Relaxed structures from a DFT study of an N vacancy near the interface of pseudomorphic Al0.25Ga0.75N on GaN(0001)

They can include metastable forms and reference structures, such as a clean host or a free molecule. Learned potentials proposed many of the starting structures, and made any amorphous part.

A periodic cell (Al40Ga280N319, net moment 1 μB), relaxed in HSE06:
639
Lattice="12.7344 11.0283 0 -12.7344 11.0283 0 0 0 25.7721" pbc="T T T"
N -0.005 1.839 0.713
N -4.781 4.592 0.713
N -1.594 4.593 0.712
N 1.585 4.593 0.713
N 4.773 4.593 0.714
N -6.372 7.349 0.672
N 6.364 7.35 0.666
N -3.188 7.353 0.714
N -0.004 7.352 0.667
N 3.18 7.353 0.711
N -11.146 10.106 0.714
N -7.967 10.106 0.719
N -4.778 10.107 0.712
N -1.597 10.109 0.709
N 1.59 10.107 0.71
N 4.77 10.106 0.711
N 7.957 10.106 0.711
N 11.136 10.107 0.712
N -9.557 12.865 0.672
N -6.372 12.867 0.712
N -3.187 12.865 0.666
N -0.005 12.866 0.705
N 3.179 12.864 0.666
N 6.363 12.867 0.712
N 9.546 12.865 0.668
N -4.779 15.62 0.709
N -1.595 15.619 0.706
N 1.585 15.62 0.71
N 4.773 15.62 0.713
N -3.188 18.381 0.71
N -0.005 18.378 0.667
N 3.178 18.38 0.714
Ga -3.188 3.669 1.336
Ga -0.004 3.675 1.35
Ga 3.179 3.67 1.337
Ga -4.784 6.434 1.338
Ga -1.591 6.435 1.336
Ga 1.583 6.435 1.335
Ga 4.776 6.435 1.335
Ga -6.371 9.183 1.337
Ga -3.187 9.19 1.347
Ga -0.004 9.184 1.334
Ga 3.18 9.189 1.347
Ga 6.363 9.183 1.334
Ga 9.546 9.188 1.348
Ga -11.144 11.949 1.338
Ga -7.969 11.949 1.337
Ga -4.775 11.948 1.335
Ga -1.6 11.949 1.335
Ga 1.592 11.948 1.332
Ga 4.767 11.948 1.335
Ga 7.96 11.948 1.335
Ga 11.133 11.949 1.336
Ga -6.371 14.703 1.347
Ga -3.187 14.697 1.335
Ga -0.005 14.702 1.344
Ga 3.179 14.696 1.335
Ga 6.363 14.702 1.349
Ga -4.784 17.462 1.333
Ga -1.592 17.461 1.333
Ga 1.582 17.462 1.335
Ga 4.775 17.462 1.338
Ga -0.005 20.211 1.336
Ga -9.557 9.188 1.352
N -3.186 3.674 3.294
N -0.003 3.676 3.302
N 3.18 3.674 3.295
N -4.78 6.433 3.295
N -1.592 6.434 3.294
N 1.587 6.434 3.293
N 4.775 6.434 3.293
N -9.554 9.189 3.304
N -6.37 9.187 3.295
N -3.186 9.19 3.3
N -0.003 9.188 3.291
N 3.181 9.19 3.3
N 6.365 9.187 3.292
N 9.548 9.19 3.3
N -11.144 11.948 3.295
N -7.964 11.948 3.295
N -4.776 11.948 3.292
N -1.596 11.948 3.292
N 1.591 11.948 3.29
N 4.771 11.947 3.292
N 7.958 11.948 3.293
N 11.138 11.948 3.294
N -6.37 14.704 3.3
N -3.186 14.702 3.292
N -0.003 14.703 3.297
N 3.181 14.701 3.292
N 6.365 14.704 3.302
N -4.78 17.462 3.291
N -1.593 17.461 3.29
N 1.587 17.461 3.292
N 4.774 17.462 3.295
N -0.003 20.216 3.293
Ga -0.003 1.837 3.932
Ga -4.777 4.595 3.931
Ga -1.595 4.595 3.931
Ga 1.59 4.596 3.931
Ga 4.772 4.595 3.93
Ga -6.37 7.351 3.934
Ga -3.186 7.351 3.93
Ga -0.002 7.352 3.933
Ga 3.181 7.351 3.93
Ga 6.365 7.352 3.932
Ga -11.147 10.109 3.932
Ga -7.961 10.109 3.931
Ga -4.779 10.109 3.93
Ga -1.593 10.109 3.929
Ga 1.588 10.109 3.928
Ga 4.774 10.109 3.929
Ga 7.955 10.109 3.93
Ga 11.14 10.109 3.93
Ga -9.554 12.866 3.935
Ga -6.37 12.865 3.93
Ga -3.186 12.866 3.932
Ga -0.002 12.865 3.928
Ga 3.181 12.865 3.932
Ga 6.365 12.864 3.93
Ga 9.548 12.866 3.934
Ga -4.777 15.623 3.929
Ga -1.595 15.623 3.928
Ga 1.59 15.623 3.928
Ga 4.772 15.623 3.93
Ga -3.186 18.379 3.928
Ga -0.003 18.38 3.932
Ga 3.181 18.378 3.931
N -0.001 1.839 5.888
N -4.776 4.596 5.888
N -1.593 4.596 5.888
N 1.591 4.596 5.888
N 4.774 4.596 5.887
N -6.368 7.353 5.889
N -3.184 7.352 5.887
N -0.001 7.352 5.889
N 3.183 7.352 5.887
N 6.366 7.353 5.888
N -11.144 10.11 5.888
N -7.96 10.11 5.888
N -4.777 10.11 5.886
N -1.592 10.109 5.886
N 1.591 10.109 5.885
N 4.775 10.109 5.886
N 7.957 10.11 5.887
N 11.142 10.11 5.887
N -9.552 12.867 5.89
N -6.368 12.866 5.886
N -3.184 12.867 5.887
N 0 12.866 5.885
N 3.183 12.866 5.887
N 6.366 12.866 5.887
N 9.55 12.867 5.889
N -4.776 15.624 5.885
N -1.593 15.624 5.884
N 1.592 15.624 5.885
N 4.775 15.624 5.887
N -3.185 18.381 5.885
N -0.001 18.381 5.887
N 3.183 18.381 5.888
Ga -3.184 3.677 6.525
Ga -0.001 3.677 6.525
Ga 3.183 3.677 6.525
Ga -4.776 6.434 6.525
Ga -1.593 6.434 6.525
Ga 1.591 6.433 6.525
Ga 4.774 6.433 6.524
Ga -9.552 9.191 6.524
Ga -6.368 9.191 6.524
Ga -3.184 9.19 6.522
Ga 0 9.191 6.522
Ga 3.183 9.19 6.523
Ga 6.366 9.191 6.523
Ga 9.55 9.191 6.523
Ga -11.144 11.948 6.525
Ga -7.96 11.948 6.524
Ga -4.777 11.948 6.522
Ga -1.592 11.947 6.521
Ga 1.592 11.947 6.521
Ga 4.775 11.947 6.523
Ga 7.958 11.947 6.524
Ga 11.142 11.948 6.524
Ga -6.368 14.705 6.522
Ga -3.184 14.706 6.521
Ga 0 14.705 6.52
Ga 3.183 14.705 6.522
Ga 6.367 14.705 6.524
Ga -4.776 17.462 6.522
Ga -1.593 17.462 6.521
Ga 1.591 17.462 6.522
Ga 4.775 17.462 6.524
Ga -0.001 20.22 6.523
N -3.183 3.678 8.481
N 0 3.678 8.484
N 3.184 3.678 8.481
N -4.775 6.435 8.481
N -1.592 6.435 8.481
N 1.593 6.434 8.481
N 4.776 6.433 8.48
N -9.55 9.193 8.482
N -6.367 9.192 8.479
N -3.183 9.191 8.48
N 0.002 9.191 8.478
N 3.185 9.19 8.481
N 6.368 9.191 8.479
N 9.551 9.192 8.481
N -11.142 11.95 8.481
N -7.958 11.949 8.479
N -4.775 11.949 8.477
N -1.589 11.948 8.476
N 1.594 11.947 8.476
N 4.777 11.948 8.479
N 7.96 11.948 8.48
N 11.143 11.949 8.48
N -6.367 14.706 8.479
N -3.183 14.707 8.476
N 0.002 14.706 8.477
N 3.185 14.706 8.478
N 6.368 14.706 8.482
N -4.775 17.463 8.477
N -1.591 17.464 8.476
N 1.593 17.463 8.478
N 4.777 17.463 8.48
N 0.001 20.221 8.479
Ga 0.001 1.839 9.118
Ga -4.773 4.598 9.118
Ga -1.592 4.598 9.119
Ga 1.594 4.597 9.119
Ga 4.775 4.596 9.118
Ga -6.366 7.355 9.116
Ga -3.183 7.353 9.118
Ga 0.001 7.353 9.115
Ga 3.185 7.351 9.118
Ga 6.367 7.353 9.114
Ga -11.143 10.112 9.117
Ga -7.957 10.112 9.118
Ga -4.775 10.111 9.115
Ga -1.59 10.109 9.113
Ga 1.592 10.11 9.115
Ga 4.777 10.111 9.116
Ga 7.958 10.111 9.116
Ga 11.144 10.112 9.116
Ga -9.549 12.868 9.116
Ga -6.366 12.867 9.115
Ga -3.182 12.868 9.109
Ga 0.003 12.867 9.11
Ga 3.186 12.868 9.112
Ga 6.368 12.867 9.116
Ga 9.551 12.868 9.115
Ga -4.775 15.626 9.113
Ga -1.59 15.627 9.11
Ga 1.595 15.626 9.114
Ga 4.776 15.626 9.116
Ga -3.183 18.381 9.114
Ga 0.001 18.383 9.112
Ga 3.185 18.381 9.116
N 0.002 1.838 11.075
N -4.771 4.601 11.075
N -1.593 4.6 11.076
N 1.597 4.597 11.076
N 4.776 4.596 11.075
N 3.186 7.349 11.075
N -6.364 7.357 11.071
N -3.182 7.354 11.076
N 0.002 7.353 11.07
N 6.368 7.353 11.069
N -11.143 10.114 11.074
N -7.953 10.114 11.076
N -4.775 10.113 11.071
N -1.587 10.109 11.069
N 1.592 10.111 11.072
N 4.779 10.112 11.073
N 7.958 10.112 11.073
N 11.146 10.113 11.073
N -9.547 12.868 11.071
N -6.364 12.866 11.071
N -3.178 12.87 11.062
N 0.008 12.867 11.066
N 3.188 12.869 11.066
N 6.37 12.866 11.073
N 9.552 12.869 11.069
N -4.774 15.628 11.068
N -1.588 15.63 11.065
N 1.599 15.628 11.07
N 4.776 15.628 11.073
N -3.183 18.38 11.072
N 0.003 18.385 11.066
N 3.186 18.381 11.073
Ga -3.182 3.677 11.714
Ga 0.001 3.679 11.703
Ga 3.187 3.676 11.716
Ga -4.775 6.439 11.715
Ga -1.59 6.438 11.716
Ga 1.591 6.435 11.714
Ga 4.78 6.433 11.715
Ga -9.548 9.194 11.7
Ga -6.363 9.193 11.716
Ga -3.183 9.195 11.703
Ga 0.002 9.189 11.711
Ga 3.186 9.19 11.701
Ga 6.369 9.189 11.712
Ga 9.552 9.192 11.7
Ga -1.585 11.948 11.697
Ga 1.599 11.95 11.708
Ga 4.777 11.95 11.711
Ga -11.138 11.952 11.713
Ga -7.956 11.952 11.716
Ga -4.77 11.952 11.704
Ga 7.963 11.95 11.712
Ga 11.142 11.951 11.713
Ga -6.364 14.703 11.703
Ga -3.18 14.711 11.697
Ga 0.004 14.707 11.693
Ga 3.187 14.705 11.709
Ga 6.37 14.707 11.701
Ga -4.776 17.464 11.71
Ga -1.587 17.467 11.707
Ga 1.593 17.466 11.709
Ga 4.78 17.467 11.712
Ga 0.002 20.22 11.711
N -9.549 9.194 13.648
N 3.187 9.188 13.65
N 9.552 9.193 13.648
N 0.007 14.708 13.641
N 6.371 14.708 13.649
N -3.182 3.646 13.675
N 3.188 3.643 13.677
N 0.001 3.681 13.652
N 4.809 6.446 13.677
N -4.802 6.457 13.677
N -1.564 6.457 13.678
N 1.563 6.452 13.675
N -6.36 9.165 13.678
N -3.186 9.2 13.653
N 0.003 9.157 13.672
N 6.369 9.155 13.673
N -11.109 11.969 13.674
N -7.979 11.969 13.678
N -4.733 11.973 13.661
N -1.604 11.963 13.652
N 1.631 11.965 13.668
N 4.751 11.965 13.671
N 7.992 11.967 13.673
N 11.115 11.968 13.674
N -6.361 14.699 13.653
N -3.177 14.686 13.652
N 3.189 14.672 13.67
N -4.804 17.48 13.671
N -1.557 17.486 13.667
N 1.565 17.483 13.67
N 4.81 17.485 13.673
N 0.002 20.189 13.671
Al -3.163 12.879 14.233
Ga 0.002 1.844 14.291
Ga -4.775 4.6 14.291
Ga -1.59 4.6 14.292
Ga 1.594 4.595 14.292
Ga 4.786 4.588 14.298
Al -6.364 7.361 14.277
Ga -3.184 7.367 14.298
Al 0.001 7.354 14.277
Ga 3.187 7.351 14.291
Al 6.369 7.351 14.276
Ga -11.139 10.113 14.289
Ga -7.959 10.112 14.291
Ga -4.77 10.13 14.302
Ga -1.591 10.112 14.286
Ga 1.597 10.109 14.287
Ga 4.776 10.109 14.289
Ga 7.962 10.11 14.289
Ga 11.142 10.111 14.289
Al -9.544 12.868 14.278
Ga -6.348 12.862 14.302
Ga 0.01 12.871 14.279
Al 3.19 12.868 14.272
Ga 6.371 12.871 14.289
Al 9.553 12.87 14.276
Ga -4.773 15.622 14.286
Ga -1.583 15.629 14.279
Ga 1.596 15.626 14.284
Ga 4.781 15.628 14.288
Ga -3.182 18.384 14.286
Al 0.004 18.386 14.272
Ga 3.186 18.387 14.288
N -3.114 12.906 16.105
N 0 1.878 16.248
N -4.805 4.586 16.248
N -1.563 4.588 16.25
N 1.565 4.577 16.249
N 6.368 7.348 16.171
N -6.366 7.363 16.172
N 0 7.354 16.173
N 3.189 7.38 16.249
N -11.114 10.096 16.245
N -7.994 10.092 16.244
N -1.623 10.097 16.245
N 1.625 10.089 16.245
N 4.746 10.09 16.246
N 7.988 10.092 16.245
N 11.11 10.094 16.245
N -9.544 12.865 16.172
N 0.023 12.906 16.236
N 3.193 12.868 16.167
N 6.37 12.904 16.245
N 9.551 12.871 16.171
N -4.802 15.601 16.245
N -1.545 15.621 16.235
N 1.57 15.61 16.241
N 4.81 15.611 16.245
N -3.184 18.416 16.244
N 0.004 18.388 16.167
N 3.184 18.418 16.244
N 4.822 4.562 16.259
N -3.188 7.411 16.259
N -4.748 10.131 16.265
N -6.336 12.881 16.265
Al -0.002 3.682 16.847
Al -9.554 9.192 16.845
Ga -6.367 9.198 16.85
Ga -0.002 9.185 16.847
Al 3.186 9.185 16.845
Ga 6.368 9.178 16.848
Al 9.549 9.19 16.844
Ga -1.578 11.96 16.823
Ga 1.611 11.951 16.843
Ga 4.774 11.951 16.848
Ga 7.967 11.953 16.849
Ga 11.135 11.954 16.849
Ga -3.166 14.709 16.823
Al 0.01 14.709 16.835
Ga 3.189 14.698 16.846
Al 6.37 14.708 16.845
Ga -4.781 17.46 16.847
Ga -1.579 17.474 16.843
Ga 1.586 17.469 16.846
Ga 4.784 17.472 16.849
Ga -0.001 20.215 16.848
Ga -3.184 3.673 16.85
Ga 3.188 3.664 16.852
Ga -4.785 6.448 16.852
Ga 1.584 6.437 16.85
Ga 4.788 6.425 16.852
Ga -1.591 6.451 16.853
Al -3.199 9.222 16.863
Ga -7.955 11.947 16.85
Ga -11.133 11.955 16.85
Ga -4.67 12.009 16.914
Al -6.349 14.676 16.862
N -0.009 3.684 18.74
N -9.572 9.183 18.738
N 3.182 9.179 18.738
N 9.544 9.185 18.736
N 0.004 14.704 18.73
N 6.367 14.705 18.738
N -3.188 3.642 18.808
N 3.18 3.633 18.81
N 4.814 6.422 18.81
N -4.816 6.458 18.809
N -1.581 6.476 18.811
N 1.552 6.452 18.808
N -6.404 9.137 18.802
N 6.364 9.143 18.806
N -0.015 9.157 18.806
N -3.25 9.259 18.76
N -8.027 11.947 18.802
N -11.125 11.967 18.808
N -1.601 11.967 18.785
N 1.632 11.96 18.802
N 4.745 11.961 18.805
N 7.989 11.964 18.806
N 11.103 11.966 18.806
N -6.343 14.614 18.76
N -3.172 14.684 18.785
N 3.184 14.663 18.804
N -4.813 17.463 18.805
N -1.56 17.484 18.802
N 1.554 17.478 18.804
N 4.799 17.475 18.807
N -0.009 20.182 18.805
Al -3.139 12.891 19.332
Ga -0.011 1.851 19.41
Ga -4.785 4.596 19.411
Ga -1.595 4.605 19.41
Ga 1.582 4.591 19.412
Ga 4.797 4.55 19.414
Al -6.379 7.347 19.413
Ga 3.186 7.345 19.409
Al 6.365 7.34 19.409
Ga -3.212 7.396 19.414
Al -0.009 7.357 19.41
Ga -11.148 10.106 19.411
Ga -7.991 10.094 19.413
Ga -1.618 10.111 19.408
Ga 1.594 10.099 19.407
Ga 4.766 10.099 19.409
Ga 7.96 10.102 19.409
Ga 11.128 10.105 19.409
Ga -4.884 10.191 19.45
Al -9.566 12.863 19.413
Ga 0.017 12.877 19.405
Al 3.187 12.863 19.407
Ga 6.366 12.873 19.41
Al 9.546 12.868 19.409
Ga -4.788 15.598 19.408
Ga -1.573 15.629 19.405
Ga 1.588 15.619 19.407
Ga 4.779 15.616 19.41
Ga -3.19 18.381 19.407
Al -0.003 18.382 19.408
Ga 3.176 18.384 19.41
Ga -6.354 12.733 19.45
N -3.214 12.848 21.23
N -6.377 7.348 21.303
N 6.363 7.347 21.299
N -0.006 7.352 21.299
N -9.562 12.862 21.303
N 3.178 12.863 21.297
N 9.544 12.866 21.299
N -0.007 18.376 21.298
N -0.009 1.876 21.369
N -4.813 4.577 21.37
N -1.566 4.579 21.368
N 1.555 4.575 21.37
N 4.803 4.57 21.37
N -3.192 7.391 21.371
N 3.18 7.385 21.367
N -11.121 10.088 21.37
N -8.006 10.084 21.374
N -4.757 10.078 21.408
N -1.632 10.088 21.365
N 1.619 10.087 21.365
N 4.739 10.087 21.367
N 7.985 10.088 21.367
N 11.103 10.089 21.368
N -6.386 12.899 21.408
N -0.008 12.901 21.362
N 6.362 12.902 21.368
N -4.814 15.598 21.365
N -1.566 15.597 21.362
N 1.554 15.601 21.365
N 4.802 15.601 21.369
N -3.189 18.413 21.366
N 3.175 18.413 21.37
Ga -3.189 3.668 21.972
Al -0.007 3.677 21.973
Ga 3.177 3.663 21.974
Ga -4.791 6.438 21.974
Ga -1.592 6.439 21.97
Ga 1.579 6.436 21.971
Ga 4.778 6.432 21.969
Al -9.564 9.185 21.977
Ga -6.387 9.173 21.986
Al -3.19 9.187 21.978
Ga -0.006 9.181 21.969
Al 3.179 9.186 21.97
Ga 6.362 9.177 21.97
Al 9.544 9.187 21.971
Ga -11.147 11.949 21.974
Ga -7.986 11.942 21.986
Ga -4.785 11.943 21.978
Ga -1.614 11.949 21.951
Ga 1.594 11.948 21.969
Ga 4.764 11.948 21.971
Ga 7.961 11.949 21.971
Ga 11.127 11.95 21.972
Al -6.375 14.702 21.978
Ga -3.194 14.684 21.951
Al -0.005 14.701 21.969
Ga 3.179 14.692 21.971
Al 6.362 14.702 21.973
Ga -4.787 17.46 21.969
Ga -1.591 17.461 21.97
Ga 1.577 17.461 21.971
Ga 4.774 17.461 21.974
Ga -0.009 20.207 21.972
N -3.189 3.635 23.929
N 3.178 3.634 23.931
N -0.006 3.675 23.867
N 4.804 6.45 23.927
N -4.816 6.452 23.931
N -1.563 6.452 23.928
N 1.552 6.452 23.928
N -6.378 9.147 23.94
N 6.363 9.147 23.927
N -9.56 9.186 23.87
N -3.187 9.187 23.871
N -0.006 9.151 23.926
N 3.179 9.188 23.864
N 9.545 9.187 23.865
N -11.116 11.965 23.931
N -8.004 11.962 23.94
N -4.744 11.967 23.933
N -1.637 11.968 23.911
N 1.62 11.965 23.925
N 4.736 11.964 23.927
N 7.988 11.965 23.928
N 11.102 11.965 23.929
N -6.373 14.704 23.871
N -3.189 14.655 23.911
N -0.005 14.701 23.861
N 3.178 14.662 23.928
N 6.362 14.702 23.867
N -4.814 17.477 23.926
N -1.564 17.476 23.926
N 1.551 17.477 23.928
N 4.803 17.478 23.931
N -0.008 20.175 23.929
Ga -0.007 1.842 24.532
Ga -4.785 4.591 24.532
Ga -1.593 4.592 24.531
Ga 1.582 4.591 24.531
Ga 4.774 4.591 24.533
Al -6.374 7.348 24.545
Al 6.363 7.348 24.538
Ga -3.188 7.355 24.533
Al -0.006 7.352 24.539
Ga 3.179 7.355 24.529
Ga -11.147 10.104 24.533
Ga -7.974 10.102 24.54
Ga -4.777 10.103 24.53
Ga -1.601 10.107 24.527
Ga 1.592 10.104 24.529
Ga 4.766 10.104 24.529
Ga 7.958 10.104 24.53
Ga 11.132 10.104 24.531
Al -9.56 12.865 24.545
Ga -6.374 12.87 24.53
Al -3.189 12.864 24.541
Ga -0.008 12.868 24.523
Al 3.178 12.863 24.538
Ga 6.362 12.869 24.53
Al 9.545 12.865 24.54
Ga -4.783 15.616 24.527
Ga -1.594 15.615 24.523
Ga 1.582 15.617 24.53
Ga 4.774 15.617 24.532
Ga -3.189 18.383 24.529
Al -0.006 18.377 24.539
Ga 3.176 18.382 24.533
